Relaxed point defects in Bi2SiO4 (Ccce)

Each is one defect in a periodic cell, named by the atoms that it adds and removes. Nearby atoms may have rearranged, and its site needn't be the most stable one. Unless it was free, the lattice is the bulk crystal's, which may come from another functional.

One Bi vacancy (Bi23O48Si12), relaxed in r2SCAN+rVV10:
83
Lattice="11.667 0 0 0 0 -12.3052 -17.5005 9.2242 18.4579" pbc="T T T"
O -1.002 0.893 -10.164
Bi 7.31 0.005 -9.257
Si 11.662 0.001 -9.216
O 1.039 0.897 -8.308
O 6.863 0.907 -7.064
O -1.024 2.161 -7.071
Bi 1.472 0 -6.152
Si 5.835 0 -6.152
Bi 10.192 0 -6.152
Bi 4.357 3.06 -6.159
Bi -4.361 3.059 -6.143
O 4.806 0.904 -5.238
O 1.019 2.16 -5.237
O -1.045 0.899 -3.997
O 6.861 2.173 -3.979
O -6.867 3.993 -3.992
Bi 4.358 0.006 -3.052
Si -5.836 3.089 -3.074
Bi -1.473 3.038 -3.016
Bi 1.463 3.015 -3.043
O 4.801 2.174 -2.169
O -4.808 3.999 -2.166
O 0.987 0.888 -2.133
O 6.865 0.906 -0.913
O -1 2.151 -0.894
O 1.041 4.005 -0.901
O -6.873 5.243 -0.901
Si 5.835 0 0
Bi 11.66 0 0
Bi -4.356 3.097 -0.013
Si -0.005 3.101 -0.002
Bi 4.358 3.092 0.018
Si -5.835 6.146 0.002
O 4.806 0.907 0.913
O 0.985 2.144 0.889
O -1.045 4.01 0.899
O -4.795 5.244 0.906
O 6.868 2.176 2.172
O -6.858 3.996 2.168
O 1.033 5.23 2.159
O -12.694 7.052 2.171
Bi -1.469 3.018 3.045
Bi 1.467 3.035 3.011
Si -5.83 3.089 3.077
Si 0.003 6.135 3.076
Bi -7.302 6.206 3.108
Bi -4.366 6.189 3.142
O 4.807 2.172 3.983
O -4.8 3.994 3.994
O -1.025 5.228 3.986
O -10.633 7.049 3.982
O 1.038 3.98 5.247
O -12.694 8.318 5.24
O -6.878 5.214 5.254
O -4.849 7.08 5.264
Bi -1.476 6.132 6.136
Si -0.001 3.079 6.151
Bi -10.189 6.127 6.167
Si -5.839 6.123 6.156
O -6.834 7.073 7.048
O -1.039 3.981 7.055
O -4.792 5.219 7.055
O -10.636 8.318 7.066
O 1.025 5.225 8.319
O -12.699 7.05 8.323
O -4.846 8.336 8.286
Si -0.003 6.135 9.227
Bi -7.307 6.186 9.17
Bi -4.371 6.209 9.197
Bi -13.143 9.218 9.206
O -1.034 5.231 10.145
O -10.64 7.051 10.132
O -6.879 8.325 10.151
O -4.814 7.065 11.39
O -12.694 8.321 11.391
Bi -10.195 6.166 12.297
Bi -1.476 6.165 12.312
O -6.858 7.063 13.224
O -10.637 8.317 13.217
O -4.795 8.327 14.462
Bi -10.19 9.219 15.41
Si -5.839 9.223 15.37
O -6.836 8.331 16.317
